Relaxed structures from a DFT study of the etch step (*Ge)(*GeCl)(*Si)SiCl + HCl(g) → (*Ge)(*GeCl)SiCl2 + *SiH (HCl breaking the Si-Si back bond) on Si0.5Ge0.5(100)-(2×1), with one Cl on each dimer atom

They can include metastable forms and reference structures, such as a clean host or a free molecule. Learned potentials proposed many of the starting structures, and made any amorphous part.

A slab (Cl9Ge28H17Si28), relaxed in r2SCAN+rVV10 with the first 32 atoms held:
82
Lattice="11.0667 0 0 0 11.0667 0 0 0 27.5" pbc="T T F"
H 3.596 0.844 6.008
H 9.13 0.837 6.005
H 4.705 1.918 6.013
H 10.255 1.961 6.027
H 0.814 3.578 6.035
H 6.37 3.603 6.013
H 1.926 4.693 6.019
H 7.489 4.716 6.039
H 9.122 6.337 6.039
H 3.593 6.367 6
H 4.722 7.495 6.027
H 10.248 7.492 6.04
H 0.82 9.111 6.042
H 6.348 9.117 6.04
H 1.931 10.231 6.012
H 7.464 10.232 6.009
Ge 2.767 0 6.954
Ge 8.3 0 6.954
Si 0 2.767 6.954
Ge 5.533 2.767 6.954
Ge 2.767 5.533 6.954
Si 8.3 5.533 6.954
Si 0 8.3 6.954
Si 5.533 8.3 6.954
Si 1.383 1.383 8.337
Ge 6.917 1.383 8.337
Si 4.15 4.15 8.337
Ge 9.683 4.15 8.337
Si 1.383 6.917 8.337
Si 6.917 6.917 8.337
Ge 4.15 9.683 8.337
Ge 9.683 9.683 8.337
Si 2.725 2.806 9.668
Si 0.046 5.514 9.698
Ge 5.537 5.532 9.717
Ge 2.752 8.28 9.736
Si 8.26 8.301 9.681
Si 5.545 11.049 9.709
Ge 0.002 0.043 9.757
Ge 8.33 2.743 9.78
Ge 4.114 1.384 10.985
Ge 9.66 6.899 10.987
Si 1.366 4.127 11.12
Si 6.938 4.164 11.063
Si 1.399 9.701 11.06
Si 9.715 1.4 11.214
Ge 4.164 6.922 11.208
Ge 6.905 9.665 11.154
Ge 5.537 2.775 12.367
Si 8.282 5.542 12.376
Ge 11.055 8.321 12.366
Si 2.769 11.058 12.372
Si 0.034 2.765 12.563
Ge 2.729 5.492 12.589
Si 5.536 8.307 12.627
Ge 8.338 11.06 12.612
Si 1.434 1.296 13.824
Si 6.965 6.846 13.849
Si 4.101 9.768 13.842
Ge 6.832 1.413 13.924
Ge 4.217 4.097 13.933
Ge 9.652 4.225 13.863
Ge 1.296 6.964 13.919
Si 9.776 9.63 13.894
Si 5.014 0.443 15.126
Ge 3.269 2.181 15.114
Ge 7.761 3.32 15.134
Si 6.038 5.09 15.121
Si 10.552 6.031 15.146
Ge 8.816 7.777 15.083
Ge 2.248 8.88 15.093
Si 0.48 10.61 15.083
Cl 11.048 0.071 16.997
Cl 5.555 5.619 17.04
Cl 5.495 10.994 17.046
Cl 2.723 2.688 17.142
Cl 11.011 5.54 17.075
Cl 8.293 8.324 17.123
Cl 2.783 8.4 17.128
Cl 8.275 2.835 17.174
H 6.086 8.196 18.47
Cl 5.532 8.278 19.625

A slab (Cl9Ge28H17Si28), relaxed in r2SCAN+rVV10 with the first 32 atoms held:
82
Lattice="11.0667 0 0 0 11.0667 0 0 0 27.5" pbc="T T F"
H 3.596 0.844 6.008
H 9.13 0.837 6.005
H 4.705 1.918 6.013
H 10.255 1.961 6.027
H 0.814 3.578 6.035
H 6.37 3.603 6.013
H 1.926 4.693 6.019
H 7.489 4.716 6.039
H 9.122 6.337 6.039
H 3.593 6.367 6
H 4.722 7.495 6.027
H 10.248 7.492 6.04
H 0.82 9.111 6.042
H 6.348 9.117 6.04
H 1.931 10.231 6.012
H 7.464 10.232 6.009
Ge 2.767 0 6.954
Ge 8.3 0 6.954
Si 0 2.767 6.954
Ge 5.533 2.767 6.954
Ge 2.767 5.533 6.954
Si 8.3 5.533 6.954
Si 0 8.3 6.954
Si 5.533 8.3 6.954
Si 1.383 1.383 8.337
Ge 6.917 1.383 8.337
Si 4.15 4.15 8.337
Ge 9.683 4.15 8.337
Si 1.383 6.917 8.337
Si 6.917 6.917 8.337
Ge 4.15 9.683 8.337
Ge 9.683 9.683 8.337
Si 2.73 2.799 9.666
Si 0.042 5.517 9.697
Ge 5.536 5.541 9.719
Ge 2.76 8.281 9.736
Si 8.251 8.3 9.682
Si 5.545 11.04 9.712
Ge 0.008 0.04 9.756
Ge 8.326 2.75 9.778
Ge 4.112 1.369 10.99
Ge 9.643 6.895 10.989
Si 1.378 4.136 11.104
Si 6.937 4.177 11.065
Si 1.416 9.704 11.063
Si 9.705 1.393 11.199
Ge 4.183 6.946 11.22
Ge 6.881 9.638 11.166
Ge 5.536 2.775 12.349
Ge 11.056 8.318 12.343
Si 8.258 5.56 12.403
Si 2.79 11.038 12.405
Si 0.037 2.768 12.516
Ge 2.749 5.507 12.571
Ge 8.317 11.043 12.584
Si 5.532 8.308 12.709
Si 1.419 1.313 13.778
Ge 9.674 4.216 13.81
Ge 6.822 1.396 13.893
Ge 4.232 4.112 13.912
Ge 1.314 6.976 13.893
Si 9.764 9.628 13.858
Si 6.954 6.828 13.958
Si 4.104 9.781 13.96
Si 0.435 10.656 15.035
Ge 3.219 2.232 15.07
Ge 7.827 3.261 15.078
Si 10.603 5.987 15.107
Ge 8.9 7.743 15.064
Ge 2.162 8.915 15.112
Si 4.989 0.544 15.162
Si 6.078 4.977 15.167
Cl 5.401 8.262 16.545
Cl 10.988 0.153 16.933
H 6.666 8.351 16.898
Cl 11.04 5.463 17.031
Cl 5.483 0.423 17.146
Cl 2.599 2.748 17.076
Cl 8.423 2.769 17.096
Cl 5.632 5.073 17.163
Cl 8.647 8.286 17.192
Cl 2.28 8.439 17.222

A slab (Cl9Ge28H17Si28), relaxed in r2SCAN+rVV10 with the first 32 atoms held:
82
Lattice="11.0667 0 0 0 11.0667 0 0 0 27.5" pbc="T T F"
H 3.596 0.844 6.008
H 9.13 0.837 6.005
H 4.705 1.918 6.013
H 10.255 1.961 6.027
H 0.814 3.578 6.035
H 6.37 3.603 6.013
H 1.926 4.693 6.019
H 7.489 4.716 6.039
H 9.122 6.337 6.039
H 3.593 6.367 6
H 4.722 7.495 6.027
H 10.248 7.492 6.04
H 0.82 9.111 6.042
H 6.348 9.117 6.04
H 1.931 10.231 6.012
H 7.464 10.232 6.009
Ge 2.767 0 6.954
Ge 8.3 0 6.954
Si 0 2.767 6.954
Ge 5.533 2.767 6.954
Ge 2.767 5.533 6.954
Si 8.3 5.533 6.954
Si 0 8.3 6.954
Si 5.533 8.3 6.954
Si 1.383 1.383 8.337
Ge 6.917 1.383 8.337
Si 4.15 4.15 8.337
Ge 9.683 4.15 8.337
Si 1.383 6.917 8.337
Si 6.917 6.917 8.337
Ge 4.15 9.683 8.337
Ge 9.683 9.683 8.337
Si 2.725 2.805 9.668
Si 0.047 5.513 9.698
Ge 5.537 5.533 9.717
Ge 2.753 8.28 9.735
Si 8.259 8.301 9.681
Si 5.546 11.048 9.71
Ge 0.002 0.044 9.757
Ge 8.331 2.744 9.78
Ge 4.114 1.383 10.986
Ge 9.66 6.898 10.987
Si 1.366 4.125 11.121
Si 6.937 4.164 11.063
Si 1.4 9.702 11.059
Si 9.715 1.4 11.216
Ge 4.163 6.922 11.209
Ge 6.905 9.664 11.156
Ge 5.537 2.773 12.367
Si 8.281 5.541 12.377
Ge 11.055 8.321 12.364
Si 2.769 11.058 12.374
Si 0.035 2.765 12.565
Ge 2.729 5.491 12.589
Si 5.536 8.308 12.629
Ge 8.337 11.061 12.612
Si 1.434 1.295 13.825
Si 6.965 6.845 13.849
Si 4.101 9.769 13.844
Ge 6.832 1.414 13.926
Ge 4.218 4.096 13.932
Ge 9.654 4.227 13.863
Ge 1.297 6.964 13.917
Si 9.775 9.63 13.893
Si 5.014 0.443 15.128
Ge 3.269 2.18 15.113
Ge 7.762 3.322 15.132
Si 6.037 5.09 15.122
Si 10.554 6.032 15.147
Ge 8.817 7.776 15.078
Ge 2.251 8.877 15.094
Si 0.483 10.606 15.081
Cl 11.053 0.067 16.996
Cl 5.555 5.622 17.04
Cl 5.492 10.994 17.048
Cl 2.719 2.688 17.14
Cl 11.011 5.544 17.078
Cl 8.302 8.332 17.118
Cl 2.783 8.393 17.129
Cl 8.272 2.843 17.175
H 6.189 8.154 18.518
Cl 5.538 8.278 19.618

A slab (Cl9Ge28H17Si28), relaxed in r2SCAN+rVV10 with the first 32 atoms held:
82
Lattice="11.0667 0 0 0 11.0667 0 0 0 27.5" pbc="T T F"
H 3.596 0.844 6.008
H 9.13 0.837 6.006
H 4.704 1.918 6.013
H 10.255 1.961 6.027
H 0.814 3.578 6.035
H 6.37 3.603 6.013
H 1.926 4.693 6.019
H 7.489 4.716 6.039
H 9.122 6.337 6.039
H 3.593 6.368 6
H 4.722 7.494 6.027
H 10.248 7.492 6.04
H 0.82 9.111 6.042
H 6.348 9.117 6.04
H 1.931 10.231 6.012
H 7.464 10.232 6.009
Ge 2.767 0 6.954
Ge 8.3 0 6.954
Si 0 2.767 6.954
Ge 5.533 2.767 6.954
Ge 2.767 5.533 6.954
Si 8.3 5.533 6.954
Si 0 8.3 6.954
Si 5.533 8.3 6.954
Si 1.383 1.383 8.337
Ge 6.917 1.383 8.337
Si 4.15 4.15 8.337
Ge 9.683 4.15 8.337
Si 1.383 6.917 8.337
Si 6.917 6.917 8.337
Ge 4.15 9.683 8.337
Ge 9.683 9.683 8.337
Si 5.532 0.013 9.704
Si 2.732 2.804 9.68
Si 0.075 5.499 9.701
Ge 5.535 5.525 9.721
Ge 2.755 8.262 9.732
Si 8.263 8.303 9.669
Ge 11.058 0.047 9.756
Ge 8.314 2.747 9.786
Ge 9.682 6.896 10.948
Ge 4.123 1.413 11.03
Si 1.395 9.688 11.032
Si 6.916 4.158 11.089
Ge 6.914 9.706 11.105
Si 9.699 1.408 11.217
Si 1.398 4.118 11.161
Ge 4.166 6.907 11.221
Si 8.299 5.56 12.326
Ge 11.06 8.304 12.342
Si 2.743 11.044 12.348
Ge 5.539 2.791 12.474
Si 5.538 8.375 12.543
Si 0.011 2.766 12.573
Ge 8.325 11.057 12.618
Ge 2.784 5.463 12.681
Si 7.001 6.952 13.696
Si 1.36 1.223 13.792
Si 4.084 9.761 13.805
Ge 9.622 4.255 13.851
Ge 1.276 6.937 13.909
Si 9.76 9.593 13.865
Ge 6.822 1.371 13.992
Ge 4.211 4.017 14.138
H 6.093 5.96 14.33
Ge 3.13 2.069 15.13
Ge 8.785 7.784 15.082
Ge 2.25 8.836 15.052
Si 0.463 10.527 15.074
Si 4.959 0.383 15.167
Ge 7.875 3.216 15.217
Si 10.519 6.046 15.155
Si 5.827 4.355 15.97
Cl 5.823 6.154 16.946
Cl 8.876 2.49 16.996
Cl 2.17 2.623 16.999
Cl 5.456 10.697 17.005
Cl 0.042 10.887 17.04
Cl 10.943 5.602 17.103
Cl 2.736 8.314 17.095
Cl 8.335 8.43 17.096
Cl 5.407 3.024 17.482
